Relaxed structures from a DFT study of H at the coincidence interface of Cu(111) with Ru(0001)

They can include metastable forms and reference structures, such as a clean host or a free molecule. Learned potentials proposed many of the starting structures, and made any amorphous part.

A slab (Cu91HRu48), relaxed in r2SCAN with the first 25 atoms held:
140
Lattice="8.8487 2.1895 0 -6.3205 6.5684 0 0 0 34.05" pbc="T T F"
Ru 1.866 1.82 12.896
Ru -0.639 2.51 12.896
Ru 6.286 2.876 12.884
Ru 3.737 3.631 12.874
Ru 1.248 4.398 12.884
Ru -1.245 5.075 12.879
Ru 5.706 5.415 12.874
Ru -3.764 5.81 12.884
Ru 3.176 6.228 12.874
Ru -6.305 6.564 12.896
Ru 0.625 6.947 12.879
Ru -1.93 7.631 12.879
Cu 0.414 1.442 15.114
Cu 5.542 1.466 15.132
Cu 0.399 5.747 15.132
Cu -2.17 5.871 15.132
Cu 3.009 1.429 15.15
Cu 1.751 3.516 15.176
Cu -0.872 3.696 15.15
Cu 6.798 3.752 15.176
Cu -4.779 5.815 15.176
Cu 1.633 7.959 15.15
Cu 4.342 3.646 15.269
Cu -3.458 3.742 15.269
Cu 2.887 5.697 15.269
Ru 3.356 2.181 6.508
Ru 0.827 2.908 6.508
Ru 7.784 3.271 6.508
Ru -1.7 3.635 6.508
Ru 5.253 4.003 6.511
Ru 2.726 4.733 6.511
Ru 0.198 5.462 6.505
Ru -2.33 6.193 6.505
Ru 4.624 6.557 6.511
Ru -4.857 6.925 6.508
Ru 2.098 7.288 6.508
Ru -0.434 8.017 6.505
Ru 1.884 1.813 8.613
Ru -0.643 2.54 8.613
Ru 6.308 2.908 8.607
Ru 3.78 3.638 8.605
Ru 1.255 4.367 8.607
Ru -1.275 5.093 8.6
Ru 5.676 5.459 8.605
Ru -3.804 5.824 8.606
Ru 3.152 6.192 8.604
Ru 0.624 6.922 8.599
Ru -1.909 7.652 8.6
Ru 2.518 8.746 8.613
Ru 3.361 2.174 10.775
Ru 0.833 2.91 10.781
Ru 7.784 3.265 10.781
Ru -1.691 3.633 10.776
Ru 5.254 3.992 10.788
Ru 2.728 4.737 10.787
Ru 0.201 5.465 10.753
Ru -2.319 6.188 10.753
Ru 4.636 6.553 10.788
Ru -4.848 6.918 10.78
Ru 2.1 7.286 10.775
Ru -0.433 8.008 10.754
Cu 1.681 0.729 17.213
Cu 0.393 2.891 17.215
Cu 8.015 2.883 17.211
Cu -0.878 5.096 17.228
Cu 0.419 7.249 17.228
Cu -2.094 7.296 17.229
Cu -2.122 2.917 17.258
Cu 2.961 2.895 17.257
Cu 5.521 2.887 17.271
Cu 1.644 5.048 17.269
Cu -3.397 5.136 17.272
Cu 4.206 5.088 17.313
Cu 2.929 7.261 17.257
Cu 6.752 2.149 19.311
Cu -0.855 2.155 19.298
Cu 1.671 2.171 19.299
Cu 4.212 2.169 19.316
Cu 0.393 4.347 19.311
Cu 5.474 4.348 19.331
Cu -2.125 4.359 19.314
Cu 2.933 4.351 19.331
Cu -5.9 6.545 19.299
Cu -0.851 6.542 19.303
Cu 1.676 6.533 19.313
Cu 4.202 6.55 19.334
Cu -3.377 6.566 19.311
Cu 0.409 1.427 21.369
Cu 2.936 1.435 21.379
Cu 5.469 1.426 21.372
Cu -3.384 3.618 21.383
Cu -0.86 3.613 21.371
Cu 1.668 3.619 21.377
Cu 4.2 3.618 21.386
Cu 6.733 3.612 21.375
Cu -4.647 5.814 21.377
Cu -2.12 5.811 21.374
Cu 0.409 5.809 21.379
Cu 2.933 5.808 21.391
Cu 1.681 7.991 21.378
Cu 1.667 0.699 23.441
Cu -2.122 2.884 23.437
Cu 0.406 2.887 23.434
Cu 2.934 2.89 23.445
Cu 5.463 2.883 23.438
Cu 7.991 2.882 23.434
Cu -3.387 5.078 23.438
Cu -0.857 5.075 23.434
Cu 4.196 5.079 23.443
Cu -2.121 7.264 23.44
Cu 0.407 7.272 23.45
Cu 1.663 5.072 23.454
Cu 2.941 7.263 23.455
Cu -0.859 2.149 25.486
Cu 4.198 2.148 25.495
Cu 1.667 2.154 25.496
Cu 6.725 2.17 25.521
Cu -2.126 4.34 25.485
Cu 0.384 4.329 25.522
Cu 2.931 4.343 25.497
Cu 5.458 4.338 25.488
Cu -5.92 6.528 25.495
Cu -3.393 6.529 25.495
Cu -0.859 6.527 25.492
Cu 1.668 6.529 25.495
Cu 4.214 6.518 25.526
Cu 0.421 1.405 27.524
Cu 2.931 1.417 27.538
Cu 5.463 1.422 27.538
Cu 1.66 3.607 27.539
Cu 4.175 3.597 27.525
Cu -4.651 5.791 27.54
Cu -2.124 5.818 27.523
Cu 0.403 5.797 27.538
Cu 2.93 5.796 27.54
Cu 1.667 7.985 27.538
Cu -3.386 3.604 27.59
Cu -0.866 3.605 27.59
Cu 6.724 3.61 27.587
H -2.127 2.874 28.522

A slab (Cu91HRu48), relaxed in r2SCAN with the first 25 atoms held:
140
Lattice="8.8487 2.1895 0 -6.3205 6.5684 0 0 0 34.05" pbc="T T F"
Ru 1.866 1.82 12.896
Ru -0.639 2.51 12.896
Ru 6.286 2.876 12.884
Ru 3.737 3.631 12.874
Ru 1.248 4.398 12.884
Ru -1.245 5.075 12.879
Ru 5.706 5.415 12.874
Ru -3.764 5.81 12.884
Ru 3.176 6.228 12.874
Ru -6.305 6.564 12.896
Ru 0.625 6.947 12.879
Ru -1.93 7.631 12.879
Cu 0.414 1.442 15.114
Cu 5.542 1.466 15.132
Cu 0.399 5.747 15.132
Cu -2.17 5.871 15.132
Cu 3.009 1.429 15.15
Cu 1.751 3.516 15.176
Cu -0.872 3.696 15.15
Cu 6.798 3.752 15.176
Cu -4.779 5.815 15.176
Cu 1.633 7.959 15.15
Cu 4.342 3.646 15.269
Cu -3.458 3.742 15.269
Cu 2.887 5.697 15.269
Ru 3.355 2.183 6.508
Ru 0.826 2.91 6.508
Ru 7.784 3.272 6.508
Ru -1.7 3.636 6.508
Ru 5.253 4.005 6.511
Ru 2.726 4.735 6.511
Ru 0.197 5.464 6.505
Ru -2.331 6.195 6.505
Ru 4.623 6.559 6.51
Ru -4.857 6.927 6.508
Ru 2.097 7.29 6.508
Ru -0.434 8.019 6.505
Ru 1.884 1.815 8.613
Ru -0.644 2.542 8.613
Ru 6.308 2.909 8.607
Ru 3.779 3.639 8.605
Ru 1.254 4.368 8.607
Ru -1.275 5.095 8.6
Ru 5.676 5.46 8.605
Ru -3.804 5.826 8.606
Ru 3.151 6.193 8.604
Ru 0.624 6.924 8.599
Ru -1.909 7.654 8.6
Ru 2.518 8.748 8.612
Ru 3.361 2.175 10.775
Ru 0.832 2.91 10.78
Ru 7.784 3.266 10.781
Ru -1.692 3.634 10.776
Ru 5.254 3.993 10.788
Ru 2.728 4.738 10.787
Ru 0.2 5.466 10.753
Ru -2.319 6.189 10.753
Ru 4.635 6.553 10.787
Ru -4.848 6.919 10.78
Ru 2.1 7.286 10.775
Ru -0.433 8.009 10.754
Cu 1.682 0.73 17.212
Cu 0.393 2.89 17.212
Cu 8.016 2.884 17.212
Cu -0.877 5.095 17.23
Cu 0.421 7.25 17.23
Cu -2.095 7.297 17.229
Cu -2.121 2.916 17.259
Cu 2.961 2.895 17.259
Cu 5.521 2.888 17.27
Cu 1.643 5.048 17.27
Cu -3.395 5.137 17.271
Cu 4.206 5.088 17.312
Cu 2.93 7.261 17.259
Cu -0.853 2.154 19.299
Cu 1.669 2.17 19.299
Cu 4.213 2.17 19.317
Cu 6.752 2.152 19.311
Cu 0.392 4.343 19.31
Cu 5.474 4.348 19.332
Cu -2.126 4.358 19.316
Cu 2.934 4.351 19.332
Cu -5.899 6.546 19.299
Cu -0.852 6.543 19.299
Cu 1.678 6.532 19.316
Cu -3.379 6.565 19.312
Cu 4.206 6.55 19.332
Cu 0.409 1.428 21.377
Cu 2.934 1.438 21.374
Cu 5.469 1.427 21.37
Cu -3.383 3.617 21.389
Cu -0.861 3.61 21.373
Cu 1.668 3.616 21.378
Cu 4.2 3.619 21.388
Cu 6.734 3.614 21.379
Cu -4.646 5.812 21.381
Cu -2.121 5.811 21.372
Cu 0.406 5.805 21.371
Cu 2.939 5.808 21.389
Cu 1.682 7.995 21.375
Cu 1.674 0.696 23.445
Cu -2.123 2.886 23.45
Cu 0.406 2.889 23.445
Cu 2.935 2.888 23.45
Cu 5.464 2.884 23.44
Cu 7.989 2.884 23.444
Cu -3.385 5.078 23.442
Cu -0.86 5.07 23.43
Cu 1.667 5.076 23.441
Cu -2.126 7.27 23.43
Cu 0.412 7.266 23.43
Cu 4.199 5.075 23.452
Cu 2.935 7.264 23.45
Cu -0.861 2.147 25.495
Cu 4.202 2.141 25.511
Cu 6.716 2.139 25.509
Cu 1.666 2.151 25.495
Cu -2.121 4.348 25.511
Cu 2.93 4.34 25.498
Cu 5.459 4.337 25.498
Cu 0.399 4.351 25.509
Cu -5.915 6.529 25.495
Cu -3.376 6.527 25.509
Cu -0.861 6.529 25.458
Cu 1.657 6.527 25.512
Cu 4.198 6.529 25.499
Cu 0.403 1.417 27.539
Cu 2.909 1.433 27.536
Cu -3.39 3.608 27.538
Cu -0.864 3.579 27.536
Cu 1.664 3.614 27.537
Cu 4.198 3.606 27.538
Cu 6.718 3.599 27.537
Cu -4.644 5.793 27.536
Cu 2.93 5.793 27.536
Cu 1.692 7.996 27.536
Cu 5.459 1.406 27.585
Cu -2.116 5.8 27.583
Cu 0.394 5.8 27.584
H -0.862 6.524 28.53
